Relaxed surfaces of Ba8Bi4O3 (I4/mmm)

Miller indices refer to the conventional cell with roughly a = 5.2 Å, c = 39.5 Å. A slab's termination, or an adsorbate's site, needn't be the most stable one. Unless it was free, the lattice is the bulk crystal's, which may come from another functional.

A (001) slab (8 Ba, 4 Bi and 3 O atoms), relaxed in RPBE with the first 10 atoms held:
15
Lattice="5.2825 0 0 0 5.2825 0 0 0 32.715" pbc="T T F"
Ba 0 0 6.893
Bi 2.641 2.641 7.306
O 0 0 10.041
Ba 2.641 0 10.041
Ba 0 2.641 10.041
Bi 2.641 2.641 12.708
Ba 0 0 13.433
Ba 2.641 2.641 16.882
Bi 0 0 17.032
O 2.641 2.641 19.342
Ba 2.641 0 20.189
Ba 0 2.641 20.189
O 0 0 21.08
Bi 2.641 2.641 23.343
Ba 0 0 23.495

A (001) slab with N added as an adsorbate (8 Ba, 4 Bi, 1 N and 3 O atoms), relaxed in RPBE with the first 10 atoms held:
16
Lattice="5.2825 0 0 0 5.2825 0 0 0 32.715" pbc="T T F"
Ba 0 0 6.681
Bi 2.641 2.641 6.839
O 0 0 9.099
Ba 2.641 0 9.991
Ba 0 2.641 9.991
O 2.641 2.641 10.873
Bi 0 0 13.183
Ba 2.641 2.641 13.333
Ba 0 0 16.783
Bi 2.641 2.641 17.507
Ba 2.641 0 20.679
Ba 0 2.641 20.679
O 0 0 21.416
N 2.641 2.641 21.453
Bi 2.641 2.641 23.65
Ba 0 0 23.832

A (001) slab with N added as an adsorbate (8 Ba, 4 Bi, 1 N and 3 O atoms), relaxed in RPBE with the first 10 atoms held:
16
Lattice="5.2825 0 0 0 5.2825 0 0 0 32.715" pbc="T T F"
Ba 0 0 6.681
Bi 2.641 2.641 6.839
O 0 0 9.099
Ba 2.641 0 9.991
Ba 0 2.641 9.991
O 2.641 2.641 10.873
Bi 0 0 13.183
Ba 2.641 2.641 13.333
Ba 0 0 16.783
Bi 2.641 2.641 17.507
Ba 0 2.653 20.121
Ba 2.641 0.031 20.316
O 0 5.208 20.626
N 2.641 0.436 22.97
Bi 2.641 2.597 23.036
Ba 0 5.267 23.34

A (001) slab (8 Ba, 4 Bi and 3 O atoms), relaxed in RPBE with the first 10 atoms held:
15
Lattice="5.2825 0 0 0 5.2825 0 0 0 32.715" pbc="T T F"
Ba 0 0 6.681
Bi 2.641 2.641 6.839
O 0 0 9.099
Ba 2.641 0 9.991
Ba 0 2.641 9.991
O 2.641 2.641 10.873
Bi 0 0 13.183
Ba 2.641 2.641 13.333
Ba 0 0 16.783
Bi 2.641 2.641 17.507
Ba 2.641 0 20.325
Ba 0 2.641 20.325
O 0 0 20.829
Bi 2.641 2.641 22.963
Ba 0 0 23.406

A (001) slab (8 Ba, 4 Bi and 3 O atoms), relaxed in r2SCAN+rVV10 with the first 4 atoms held:
15
Lattice="5.1669 0 0 0 5.1669 0 0 0 32.1771" pbc="T T F"
Bi 2.583 2.583 13.736
Ba 0 0 14.38
Ba 2.583 2.583 17.659
Bi 0 0 17.919
Ba 0 0 7.954
Bi 2.583 2.583 8.432
O 0 0 10.538
Ba 2.583 0 11.015
Ba 0 2.583 11.015
O 2.583 2.583 20.118
Ba 2.583 0 20.941
Ba 0 2.583 20.941
O 0 0 21.834
Bi 2.583 2.583 23.949
Ba 0 0 24.221

A (312) slab (56 Ba, 28 Bi and 21 O atoms), relaxed in r2SCAN+rVV10 with the first 39 atoms held:
105
Lattice="16.3392 0 0 3.2678 19.7239 0 0 0 26.9831" pbc="T T F"
Ba 9.804 16.766 11.425
Bi 9.804 13.239 11.718
Ba 17.973 13.498 11.697
O 17.973 11.073 11.898
Ba 4.085 0.338 11.971
Ba 12.254 0.338 11.971
O 9.804 9.327 12.043
Ba 9.804 6.903 12.245
Bi 1.634 7.161 12.223
Ba 1.634 3.635 12.517
Bi 9.804 2.993 12.57
O 1.634 0.406 12.785
Ba 7.353 10.268 12.785
Ba 15.522 10.268 12.785
Bi 13.071 17.543 13
Ba 4.902 16.901 13.053
Bi 4.902 13.375 13.346
Ba 13.071 13.633 13.325
O 13.071 11.209 13.527
Ba 7.353 0.474 13.599
Ba 15.522 0.474 13.599
O 4.902 9.463 13.672
Ba 4.902 7.038 13.873
Bi 13.071 7.297 13.852
Ba 13.071 3.77 14.145
Bi 4.902 3.128 14.198
O 13.071 0.541 14.413
Ba 2.451 10.403 14.413
Ba 10.621 10.403 14.413
Bi 8.17 17.679 14.628
Ba 16.339 17.036 14.682
Bi 16.339 13.51 14.975
Ba 8.17 13.769 14.953
Ba 2.451 0.609 15.227
Ba 10.621 0.609 15.227
O 8.17 11.344 15.155
O 16.339 9.598 15.3
Ba 16.339 7.173 15.502
Bi 8.17 7.432 15.48
Ba 13.485 9.78 8.17
Ba 5.325 9.994 8.161
O 19.164 18.947 8.248
Bi 11.575 17.128 8.302
Ba 13.707 0.118 8.407
Ba 3.459 16.653 8.423
Ba 8.855 19.661 8.617
Bi 3.431 12.983 8.75
Ba 11.547 13.356 8.735
O 11.474 10.952 8.862
O 3.34 8.942 9.043
Bi 11.584 6.967 9.23
Ba 3.437 6.53 9.321
Bi 3.497 2.828 9.429
O 11.519 0.939 9.548
Ba 11.636 3.426 9.622
Ba 9.17 9.941 9.666
Ba 17.351 10.051 9.659
Bi 6.62 17.288 9.871
Ba 0.895 0.374 9.977
O 6.66 10.969 10.007
Ba 14.615 16.281 10.047
Ba 9.146 0.213 10.099
O 14.847 9.085 10.122
Bi 14.762 12.878 10.076
Ba 6.616 13.45 10.189
Bi 6.648 7.091 10.563
Ba 14.789 6.7 10.736
O 6.619 0.59 10.891
Bi 14.773 2.835 10.984
Ba 6.538 3.444 11.043
Ba 12.271 10.123 11.376
Ba 4.107 10.182 11.376
Bi 17.813 17.375 11.363
Ba 8.157 3.741 15.839
Ba 5.649 10.497 16.076
Ba 13.798 10.607 16.07
Ba 11.438 16.96 16.064
O 8.142 1.036 16.243
Bi 16.414 3.069 16.34
Bi 3.226 17.845 16.367
Bi 11.437 13.58 16.534
Ba 3.286 13.9 16.52
O 3.043 11.553 16.574
O 11.228 9.659 16.725
Ba 13.751 0.573 16.94
O 15.72 12.521 16.895
Ba 11.411 7.325 17.045
Bi 3.298 7.698 17.04
Ba 5.639 0.772 17.099
Ba 3.356 4.337 17.191
O 7.602 8.743 17.214
Bi 11.521 3.429 17.393
Ba 9.167 10.839 17.541
Ba 6.447 17.078 17.525
Ba 17.318 10.523 17.558
Bi 14.409 17.953 17.736
O 6.491 19.657 17.764
Ba 14.54 14.391 17.877
Bi 6.514 13.549 18.063
Ba 6.417 7.075 18.498
Bi 14.616 7.96 18.507
Ba 9.175 1.224 18.618
Ba 1.246 0.536 18.731
Ba 14.419 4.607 18.75
Bi 6.342 3.533 18.985

A (112) slab (24 Ba, 12 Bi and 9 O atoms), relaxed in r2SCAN+rVV10 with the first 19 atoms held:
45
Lattice="7.3071 0 0 0 19.9927 0 0 0 26.5761" pbc="T T F"
O 3.654 8.801 11.332
Ba 1.827 19.659 11.492
Ba 5.48 19.659 11.492
O 0 10.524 11.652
Bi 3.654 12.661 12.049
Ba 0 12.916 12.097
Ba 3.654 16.14 12.696
Bi 0 16.773 12.814
Ba 1.827 9.329 13.288
Ba 5.48 9.329 13.288
O 3.654 19.325 13.288
Bi 0 1.884 13.762
Ba 3.654 2.518 13.88
Ba 0 5.742 14.479
Bi 3.654 5.997 14.527
O 0 8.134 14.924
Ba 1.827 18.991 15.084
Ba 5.48 18.991 15.084
O 3.654 9.856 15.244
Ba 1.911 0.462 7.993
Ba 3.581 13.332 8.383
O 3.609 11.024 8.619
Bi 7.232 13.12 8.598
Bi 3.49 17.431 9.189
Ba 7.164 16.492 9.262
O 0.289 0.584 9.68
Ba 1.781 9.974 9.786
Ba 5.458 10.005 9.789
Bi 3.605 2.615 10.229
Ba 7.228 3.046 10.371
Bi 0.001 6.669 10.929
Ba 3.648 6.35 10.984
Bi 0.001 11.989 15.647
Ba 3.648 12.307 15.592
Ba 7.228 15.612 16.205
Bi 3.605 16.042 16.347
Ba 1.781 8.684 16.79
Ba 5.458 8.653 16.787
O 0.289 18.073 16.896
Ba 7.164 2.166 17.314
Bi 3.49 1.226 17.387
Bi 7.232 5.537 17.978
O 3.609 7.633 17.957
Ba 3.581 5.325 18.193
Ba 1.911 18.195 18.583

A (101) slab (32 Ba, 16 Bi and 12 O atoms), relaxed in r2SCAN+rVV10 with the first 24 atoms held:
60
Lattice="5.1669 0 0 0 39.6502 0 0 0 26.0457" pbc="T T F"
Ba 2.583 6.127 11.311
Ba 0 25.952 11.311
O 2.583 8.539 11.628
O 0 28.364 11.628
Ba 0 9.408 11.742
Ba 2.583 29.233 11.742
Bi 2.583 12.431 12.14
Bi 0 32.256 12.14
Ba 2.583 15.939 12.601
Ba 0 35.765 12.601
Ba 0 19.152 13.023
O 2.583 19.152 13.023
O 0 38.977 13.023
Ba 2.583 38.977 13.023
Ba 0 2.539 13.445
Ba 2.583 22.364 13.445
Bi 0 6.047 13.906
Bi 2.583 25.873 13.906
Ba 2.583 9.071 14.304
Ba 0 28.896 14.304
O 0 9.939 14.418
O 2.583 29.765 14.418
Ba 0 12.352 14.735
Ba 2.583 32.177 14.735
Ba 2.583 39.613 7.705
O 0 0.657 7.916
Ba 0 3.075 8.563
Ba 2.583 23.273 8.729
Bi 0 6.716 8.884
Bi 2.583 26.63 8.895
Ba 2.583 9.71 9.31
Ba 0 29.549 9.31
O 0 10.723 9.503
O 2.583 30.575 9.507
Ba 0 13.053 9.87
Ba 2.583 32.89 9.877
Bi 2.583 36.767 10.061
Bi 0 16.833 10.268
Ba 2.583 19.287 10.348
Ba 0 39.213 10.367
Bi 2.583 2.151 10.715
Bi 0 21.966 10.661
Bi 0 16.327 15.331
Bi 2.583 36.163 15.385
Ba 2.583 18.916 15.678
Ba 0 38.842 15.698
Bi 2.583 1.645 15.778
Bi 0 21.362 15.985
Ba 2.583 5.425 16.176
Ba 0 25.239 16.169
O 2.583 7.755 16.543
O 0 27.554 16.539
Ba 0 8.768 16.736
Ba 2.583 28.58 16.735
Bi 2.583 11.763 17.162
Bi 0 31.499 17.15
Ba 0 34.856 17.317
Ba 2.583 15.403 17.483
O 2.583 17.822 18.129
Ba 0 18.516 18.34

A (101) slab (16 Ba, 8 Bi and 6 O atoms), relaxed in r2SCAN+rVV10 with the first 13 atoms held:
30
Lattice="5.1669 0 0 -2.5835 19.8251 0 0 0 25.6235" pbc="T T F"
Bi 2.583 2.237 10.8
Ba 2.583 6.127 11.311
O 2.583 8.539 11.628
Ba 0 9.408 11.742
Bi 2.583 12.431 12.14
Ba 2.583 15.939 12.601
Ba 0 19.152 13.023
O 2.583 19.152 13.023
Ba 0 2.539 13.445
Bi 0 6.047 13.906
Ba 2.583 9.071 14.304
O 0 9.939 14.418
Ba 0 12.352 14.735
Ba 2.583 0.024 7.746
O 0 0.706 7.956
Ba 0 3.123 8.618
Bi 0 6.749 8.872
Ba 2.583 9.727 9.318
O 0 10.751 9.506
Ba 0 13.068 9.878
Bi 0 16.967 10.061
Ba 2.583 19.416 10.386
Bi 0 16.329 15.378
Ba 2.583 19.011 15.698
Bi 2.583 1.636 15.783
Ba 2.583 5.417 16.173
O 2.583 7.74 16.536
Ba 0 8.761 16.739
Bi 2.583 11.676 17.149
Ba 2.583 15.029 17.317

A (314) slab (56 Ba, 28 Bi and 21 O atoms), relaxed in r2SCAN+rVV10 with the first 42 atoms held:
105
Lattice="16.3392 0 0 -1.6339 19.9259 0 0 0 26.9389" pbc="T T F"
Bi 13.071 17.901 11.549
Bi 1.634 7.491 11.624
Ba 9.804 7.235 11.666
Ba 4.902 17.266 11.655
Ba 4.085 0.67 11.93
Ba 12.254 0.67 11.93
Ba -0.817 10.633 11.93
Ba 7.353 10.633 11.93
Ba 1.634 4 12.204
Bi 4.902 13.775 12.235
Ba 13.071 14.031 12.193
Bi 9.804 3.364 12.31
O 13.071 11.631 12.592
O 1.634 0.804 12.735
O 4.902 9.903 12.879
Bi 13.071 7.759 13.236
Bi 8.17 18.169 13.161
Ba 4.902 7.503 13.278
Ba 0 17.534 13.267
Ba 7.353 0.938 13.541
Ba 15.522 0.938 13.541
Ba 2.451 10.901 13.541
Ba 10.621 10.901 13.541
Ba 13.071 4.268 13.816
Bi 0 14.043 13.847
Ba 8.17 14.299 13.805
Bi 4.902 3.632 13.922
O 8.17 11.899 14.204
O 13.071 1.072 14.347
O 0 10.171 14.491
Bi 8.17 8.027 14.847
Bi 3.268 18.437 14.773
Ba 0 7.771 14.89
Ba 11.437 17.802 14.879
Ba 2.451 1.206 15.153
Ba 10.621 1.206 15.153
Ba 5.719 11.169 15.153
Ba 13.888 11.169 15.153
Ba 8.17 4.536 15.428
Ba 3.268 14.567 15.416
Bi 0 3.9 15.533
Bi 11.437 14.311 15.459
O 14.262 19.218 8.287
Ba 13.716 0.217 8.366
O 2.862 9.004 8.504
Ba 5.616 0 8.615
Ba 3.426 6.768 8.563
Bi 11.421 7.157 8.575
Ba 14.928 16.954 8.6
Bi 6.733 17.373 8.555
Ba 0.701 10.139 8.836
Ba 8.727 9.919 8.866
Bi 3.503 2.956 9.189
Ba 6.691 13.605 9.159
Ba 11.622 3.588 9.335
Bi 14.883 13.343 9.322
O 11.525 1.105 9.463
O 6.702 11.258 9.458
O 14.796 9.303 9.9
Ba 0.892 0.549 9.953
Bi 1.731 17.675 10.05
Ba 9.16 0.41 10.078
Ba 14.72 6.945 10.137
Bi 6.643 7.194 10.093
Ba 4.218 10.297 10.235
Ba 12.406 10.374 10.328
Ba 9.787 16.68 10.36
Bi 9.948 13.295 10.5
Bi 14.763 3.074 10.71
Ba 1.74 13.831 10.695
O 6.622 0.826 10.823
Ba 6.538 3.672 10.755
O 1.759 11.389 10.804
O 9.76 9.677 11.174
O 3.303 12.129 15.906
O 8.125 1.653 16.126
O 11.307 10.441 16.268
Ba 6.57 17.841 16.294
Ba 11.323 8.012 16.381
Bi 14.676 18.808 16.529
Bi 3.131 8.524 16.563
Ba 3.309 5.165 16.705
Ba 13.751 1.326 16.828
Ba 0.658 11.438 16.754
Ba 8.846 11.517 16.852
Ba 14.693 14.867 16.939
Ba 5.638 1.549 16.955
Bi 6.449 14.512 17.008
Bi 11.503 4.18 17.07
O 14.606 12.524 17.176
O 6.365 10.54 17.628
O 3.213 0.771 17.739
Ba 1.549 18.105 17.731
Bi 14.512 8.604 17.784
Ba 6.383 8.197 17.923
Bi 9.517 18.969 17.863
Ba 14.487 5.323 18.205
Ba 12.373 11.696 18.244
Ba 4.329 11.868 18.216
Ba 9.116 2.109 18.433
Bi 1.632 14.622 18.513
Ba 9.648 15.063 18.512
Ba 1.26 1.526 18.585
Bi 6.254 4.473 18.586
O 10.21 12.836 18.568

A (116) slab (32 Ba, 16 Bi and 12 O atoms), relaxed in r2SCAN+rVV10 with the first 22 atoms held:
60
Lattice="7.3071 0 0 0 22.5055 0 0 0 28.5639" pbc="T T F"
Bi 0 13.026 12.576
Ba 3.654 5.694 12.67
Ba 1.827 9.473 12.686
Ba 5.48 9.473 12.686
Ba 3.654 13.253 12.703
O 3.654 20.726 12.686
Bi 0 5.92 12.797
O 3.654 7.819 13.855
Bi 0 0.488 13.951
Ba 3.654 1.05 14.264
Ba 0 16.117 14.3
Ba 1.827 19.836 14.282
Ba 5.48 19.836 14.282
Bi 3.654 16.68 14.613
O 0 9.349 14.709
Bi 3.654 11.247 15.767
Ba 0 3.914 15.861
Ba 1.827 7.694 15.877
Ba 5.48 7.694 15.877
Ba 0 11.474 15.894
O 0 18.947 15.877
Bi 3.654 4.141 15.988
Ba 1.891 0.727 7.901
Ba 7.237 19.785 8.124
Bi 3.558 20.164 8.2
O 0.017 12.598 8.801
O 0.211 22.024 9.103
Ba 0.017 14.854 9.364
Bi 3.671 14.621 9.502
Ba 0.019 7.446 9.594
Bi 3.672 7.791 9.608
Ba 1.862 11.254 9.556
Ba 5.482 11.258 9.568
O 0.016 9.611 10.506
Bi 3.435 2.281 10.69
Ba 5.41 21.761 10.795
Ba 3.646 17.825 11.045
Ba 1.8 21.539 11.176
Ba 7.169 2.865 11.364
Bi 7.261 18.421 11.391
O 3.657 11.052 11.574
O 0.003 6.116 16.989
Ba 3.516 14.302 17.2
Bi 3.607 21.252 17.173
Ba 5.453 18.134 17.388
Ba 7.299 21.848 17.519
Ba 1.757 17.912 17.768
Bi 7.089 14.886 17.874
O 3.67 7.556 18.058
Ba 1.829 5.91 18.996
Ba 5.515 5.914 19.008
Bi 0.019 9.376 18.956
Ba 3.672 9.722 18.97
Bi 0.017 2.546 19.062
Ba 3.67 2.314 19.2
O 3.865 17.649 19.461
O 3.671 4.569 19.763
Bi 7.212 19.509 20.364
Ba 3.584 19.887 20.44
Ba 5.544 16.441 20.663

A (213) slab (40 Ba, 20 Bi and 15 O atoms), relaxed in r2SCAN+rVV10 with the first 26 atoms held:
75
Lattice="11.5536 0 0 -1.1554 19.9593 0 0 0 27.2567" pbc="T T F"
O 0 12.548 11.77
Ba 5.777 11.685 11.922
Ba 3.466 18.374 11.915
Bi 8.088 4.362 12.04
Ba 2.311 1.806 12.491
Bi 0 8.682 12.451
Bi 3.466 14.889 12.53
Bi 6.932 19.209 12.941
Ba 0 5.197 13.066
Ba 9.243 11.886 13.059
O 3.466 11.023 13.212
O 0 2.006 13.628
Ba 5.777 2.006 13.628
Ba 3.466 8.627 13.634
Ba 6.932 15.345 13.623
O 6.932 12.949 14.045
Ba 1.155 12.086 14.197
Ba 10.398 18.775 14.191
Bi 3.466 4.763 14.315
Bi 6.932 9.083 14.727
Ba 9.243 2.207 14.766
Bi 10.398 15.29 14.805
Bi 2.311 19.61 15.217
Ba 6.932 5.598 15.341
Ba 4.621 12.287 15.335
O 10.398 11.424 15.487
Ba 11.114 1.142 7.786
Bi 9.2 8.076 8.161
Bi 4.94 18.419 8.565
Ba 6.631 10.817 8.711
O 9.346 2.061 8.904
Ba 9.523 4.627 8.895
Ba 1.25 8.055 8.95
Ba 3.538 0.977 9.021
O 1.006 10.331 9.134
Ba 4.854 14.659 9.257
Bi 1.316 3.789 9.526
O 4.83 12.312 9.547
Ba 10.4 11.224 9.797
Ba 7.117 1.383 10.035
Ba 8.1 17.621 9.956
Bi 4.655 8.214 10.226
Bi 8.218 14.282 10.264
Bi -0.115 18.904 10.42
Ba 2.502 11.467 10.716
Ba 4.53 4.778 10.944
O 7.928 10.584 10.882
O 4.684 1.753 11.094
Ba 10.445 1.641 11.399
Ba 0.02 14.941 11.442
Ba 8.036 8.192 11.508
Ba 2.353 15.792 15.736
Ba 10.365 9.012 15.821
O 7.006 2.144 16.191
Ba 1.016 2.42 16.164
Ba 5.813 19.241 16.316
O 2.46 13.376 16.368
Bi 10.373 5.225 16.51
Ba 7.897 12.512 16.55
Bi 2.162 9.567 16.984
Bi 5.715 15.752 17.035
Ba 4.58 2.631 17.235
Bi 9.066 19.919 17.438
Ba 2.253 6.172 17.451
Ba -0.001 12.746 17.454
O 5.555 11.659 17.707
Ba 5.527 9.306 17.998
O 2.463 1.893 18.065
O 9.407 13.674 18.096
Ba 8.299 2.983 18.259
Ba 9.167 15.969 18.253
Ba 3.752 13.144 18.542
Ba 0.811 19.615 18.625
Bi 5.693 5.604 18.67
Bi 1.261 15.975 19.04

A (114) slab (48 Ba, 24 Bi and 18 O atoms), relaxed in r2SCAN+rVV10 with the first 32 atoms held:
90
Lattice="14.6143 0 0 3.6536 20.9703 0 0 0 26.0738" pbc="T T F"
O 7.307 19.697 11.325
O 14.614 19.697 11.325
O 7.307 10.033 11.63
O 14.614 10.033 11.63
Bi 7.307 1.16 12.229
Bi 14.614 1.16 12.229
Bi 3.654 12.07 12.387
Bi 10.961 12.07 12.387
Ba 3.654 1.764 12.454
Ba 10.961 1.764 12.454
Ba 7.307 12.314 12.478
Ba 14.614 12.314 12.478
Ba 1.827 8.576 13.037
Ba 5.48 8.576 13.037
Ba 9.134 8.576 13.037
Ba 12.787 8.576 13.037
Ba 5.48 19.061 13.037
Ba 9.134 19.061 13.037
Ba 12.787 19.061 13.037
Ba 16.441 19.061 13.037
Ba 7.307 4.837 13.596
Ba 14.614 4.837 13.596
Ba 3.654 15.387 13.62
Ba 10.961 15.387 13.62
Bi 3.654 5.081 13.687
Bi 10.961 5.081 13.687
Bi 7.307 15.991 13.845
Bi 14.614 15.991 13.845
O 7.307 7.118 14.444
O 14.614 7.118 14.444
O 3.654 18.424 14.749
O 10.961 18.424 14.749
O 14.612 0.611 8.471
O 3.653 11.099 8.731
O 10.96 11.103 8.731
Bi 3.833 2.445 8.949
Bi 10.777 2.441 8.947
Ba 3.654 13.409 8.892
Ba 10.96 13.411 8.895
Ba 14.61 2.953 8.99
Bi 7.308 13.197 9.118
Bi 14.613 13.188 9.113
Ba 7.306 3.282 9.242
Ba 5.501 20.418 9.26
Ba 16.422 20.411 9.268
Ba 1.814 9.856 9.674
Ba 5.492 9.857 9.68
Ba 9.121 9.859 9.679
Ba 12.798 9.857 9.674
Ba 9.03 20.372 9.722
Ba 12.889 20.362 9.728
Ba 3.643 6.052 10.236
Ba 10.969 6.052 10.235
Bi 14.613 6.401 10.324
Bi 7.306 6.476 10.341
Bi 3.67 17.313 10.329
Bi 10.944 17.363 10.301
Ba 7.274 16.439 10.358
Ba 14.65 16.437 10.386
O 3.647 8.414 10.89
O 10.965 8.414 10.889
O 3.649 8.737 15.185
O 10.967 8.737 15.184
Ba 7.34 0.712 15.715
Ba 14.579 0.714 15.688
Bi 7.309 10.675 15.733
Bi 14.615 10.75 15.75
Bi 14.597 20.808 15.745
Ba 3.645 11.099 15.839
Ba 10.972 11.099 15.837
Bi 7.324 20.758 15.773
Ba 5.378 17.759 16.345
Ba 1.816 7.294 16.4
Ba 5.493 7.292 16.394
Ba 9.122 7.295 16.394
Ba 12.8 7.296 16.4
Ba 9.237 17.749 16.351
Ba 7.308 13.869 16.832
Ba 12.767 17.703 16.813
Ba 16.46 17.711 16.806
Bi 7.307 3.954 16.956
Bi 14.616 3.963 16.961
Ba 14.619 14.199 17.083
Bi 3.837 14.71 17.126
Bi 10.782 14.707 17.125
Ba 3.654 3.74 17.179
Ba 10.96 3.742 17.182
O 3.654 6.048 17.343
O 10.961 6.052 17.343
O 14.616 16.54 17.603

A (312) slab (56 Ba, 28 Bi and 21 O atoms), relaxed in r2SCAN+rVV10 with the first 37 atoms held:
105
Lattice="16.3392 0 0 3.2678 19.7239 0 0 0 27.1982" pbc="T T F"
Ba 11.437 3.364 11.702
Bi 3.268 2.722 11.756
O 11.437 0.135 11.971
Ba 8.987 9.997 11.971
Ba 17.156 9.997 11.971
Ba 14.705 16.63 12.239
Bi 6.536 17.273 12.186
Bi 14.705 13.104 12.532
Ba 6.536 13.363 12.511
O 6.536 10.938 12.712
Ba 0.817 0.203 12.785
Ba 8.987 0.203 12.785
O 14.705 9.192 12.857
Bi 6.536 7.026 13.038
Ba 14.705 6.767 13.059
Ba 6.536 3.5 13.331
Bi 14.705 2.857 13.384
O 6.536 0.271 13.599
Ba 4.085 10.133 13.599
Ba 12.254 10.133 13.599
Bi 17.973 17.408 13.814
Ba 9.804 16.766 13.867
Ba 17.973 13.498 14.139
Bi 9.804 13.239 14.161
O 17.973 11.073 14.341
Ba 4.085 0.338 14.413
Ba 12.254 0.338 14.413
O 9.804 9.327 14.486
Ba 9.804 6.903 14.687
Bi 1.634 7.161 14.666
Bi 9.804 2.993 15.012
Ba 1.634 3.635 14.959
O 1.634 0.406 15.227
Ba 7.353 10.268 15.227
Ba 15.522 10.268 15.227
Bi 13.071 17.543 15.442
Ba 4.902 16.901 15.496
Ba 15.099 0.089 7.729
Ba 13.21 6.404 8.344
Bi 4.817 6.711 8.476
O 12.646 8.634 8.452
Bi 12.985 2.585 8.616
Ba 5.159 3.026 8.636
O 4.589 0.694 8.827
Ba 10.486 9.741 8.849
Ba 2.225 9.55 8.899
Bi 16.693 17.074 9.146
Ba 8.511 16.17 9.395
Ba 13.855 19.629 9.377
Ba 16.504 13.201 9.461
Ba 5.725 19.706 9.488
O 16.522 10.848 9.56
Bi 8.364 12.828 9.565
O 16.31 0.681 9.746
Bi 16.457 6.796 9.841
O 8.26 8.81 9.846
Ba 8.181 6.44 9.911
Bi 8.282 2.625 10.228
Ba 16.262 3.268 10.206
Ba 14.025 9.805 10.256
Ba 5.871 9.837 10.374
Bi 3.426 12.759 10.745
Bi 11.53 17.099 10.653
Ba 5.892 0.096 10.919
O 11.565 10.818 10.919
Ba 3.267 16.133 10.929
Ba 11.559 13.249 11.001
Ba 13.886 0.159 11.163
O 3.232 9.1 11.194
Bi 11.427 6.906 11.479
Ba 3.231 6.615 11.57
Ba 13.087 13.546 15.648
Bi 4.886 13.409 15.725
Ba 7.393 0.496 15.982
O 13.095 11.092 16.02
Ba 4.811 6.982 16.215
O 4.785 9.405 16.295
Ba 15.261 0.572 16.368
Ba 13.098 3.763 16.413
Bi 12.843 7.384 16.535
O 12.811 1.222 16.764
Bi 4.831 3.024 16.808
Ba 10.435 10.346 16.845
Ba 2.315 10.416 16.933
Ba 16.347 16.655 16.871
Ba 8.105 13.781 17.289
Bi 8.265 17.84 17.296
O 8.034 11.438 17.352
Bi 16.229 13.344 17.357
Bi 8.02 7.435 17.645
O 16.133 9.412 17.626
Ba 2.249 0.543 17.698
Ba 16.144 7.054 17.734
Ba 8.058 3.948 17.831
Ba 10.701 0.762 17.873
Bi 16.383 3.4 18.121
Ba 14.088 10.647 18.327
Ba 11.334 16.635 18.334
Ba 5.838 10.476 18.37
Bi 3.039 17.583 18.412
O 8.188 1.412 18.509
O 3.661 11.537 18.793
Bi 11.38 13.328 18.758
Ba 3.098 13.758 18.891
Ba 6.087 0.923 19.375

A (316) slab (56 Ba, 28 Bi and 21 O atoms), relaxed in r2SCAN+rVV10 with the first 37 atoms held:
105
Lattice="16.3392 0 0 -6.5357 20.258 0 0 0 26.915" pbc="T T F"
Bi 13.071 8.159 11.817
O 1.634 1.186 11.872
Ba 4.902 7.907 11.88
Ba 2.451 11.315 11.872
Ba 10.621 11.315 11.872
Bi 0 14.472 11.927
Ba 8.17 14.724 11.864
O 8.17 12.363 12.453
Bi 3.268 18.926 12.5
Ba 7.353 1.384 12.665
Ba 15.522 1.384 12.665
Ba 13.071 4.725 12.674
Ba -4.902 18.3 12.656
Bi 4.902 4.1 12.829
O 0 10.663 12.877
Bi 8.17 8.554 13.403
Ba 3.268 15.119 13.45
O 13.071 1.581 13.458
Ba 0 8.302 13.466
Ba -2.451 11.71 13.458
Ba 5.719 11.71 13.458
Bi 11.437 14.867 13.512
O 3.268 12.758 14.038
Bi -1.634 19.321 14.086
Ba 6.536 18.696 14.241
Ba 2.451 1.779 14.25
Ba 10.621 1.779 14.25
Ba 8.17 5.121 14.259
Bi 0 4.495 14.415
O 11.437 11.058 14.462
O 8.17 1.977 15.043
Bi 3.268 8.949 14.988
Ba 0.817 12.106 15.043
Ba 8.987 12.106 15.043
Ba -1.634 15.514 15.035
Ba 11.437 8.697 15.051
Bi 6.536 15.262 15.098
Ba -1.203 20.086 7.801
Bi 3.653 2.801 8.306
Ba 9.926 16.948 8.338
O -2.037 9.432 8.568
Ba -1.454 7.211 8.812
Bi 6.597 7.775 8.772
Ba 12.126 10.553 8.822
Ba 3.882 10.372 8.892
Ba 1.775 13.967 8.93
Bi 9.982 13.683 9.035
O 4.536 19.872 9.106
Ba 8.979 0.627 9.33
Ba 0.834 0.806 9.4
O 1.794 11.747 9.353
Bi -3.379 18.061 9.383
Ba 6.442 4.48 9.643
Ba 5.106 17.66 9.742
Bi 14.866 3.53 9.842
O -0.021 20.201 9.914
O 9.901 9.816 9.973
Bi 5.032 13.998 10.114
Ba -0.71 10.83 10.226
Bi 1.734 7.843 10.324
Ba 7.53 10.977 10.276
Ba 9.825 7.494 10.388
Ba -3.175 14.369 10.408
Ba 12.387 1.068 10.696
O -3.151 11.951 10.715
Bi 8.292 18.584 10.914
Ba 4.115 0.894 11.118
Ba 1.74 4.419 11.056
Bi 9.701 3.665 11.198
O 4.866 10.33 11.211
Ba -0.087 17.954 11.219
Ba 3.337 5.424 15.699
O -1.583 13.105 15.711
Ba 13.968 2.071 15.792
Ba 1.658 19.078 15.78
Bi 9.949 19.788 15.841
Ba 5.474 2.305 16.142
O 6.407 11.483 16.219
O 3.041 2.995 16.436
Bi 11.381 4.716 16.387
Ba 6.435 9.065 16.51
Ba 9.781 15.927 16.516
Ba 12.078 12.44 16.641
Bi 1.539 15.664 16.608
Ba 3.986 12.63 16.694
Bi -1.754 9.377 16.815
O 9.704 13.603 16.943
Ba -1.742 5.786 17.12
Ba -3.164 18.914 17.29
Bi 4.952 20.184 17.328
Ba 8.804 2.394 17.459
Bi 6.575 5.365 17.508
O 1.489 11.706 17.56
Ba 0.958 2.614 17.663
Bi 9.621 9.757 17.874
Ba 1.507 9.484 17.993
Ba -0.603 13.082 18.023
O 14.812 3.408 18.125
Ba 7.485 12.888 18.098
Bi -3.359 15.63 18.142
Ba 4.75 16.268 18.093
O 5.32 14.054 18.343
Bi 6.337 0.001 18.607
Ba 9.519 6.539 18.705
Ba 12.864 2.682 19.146
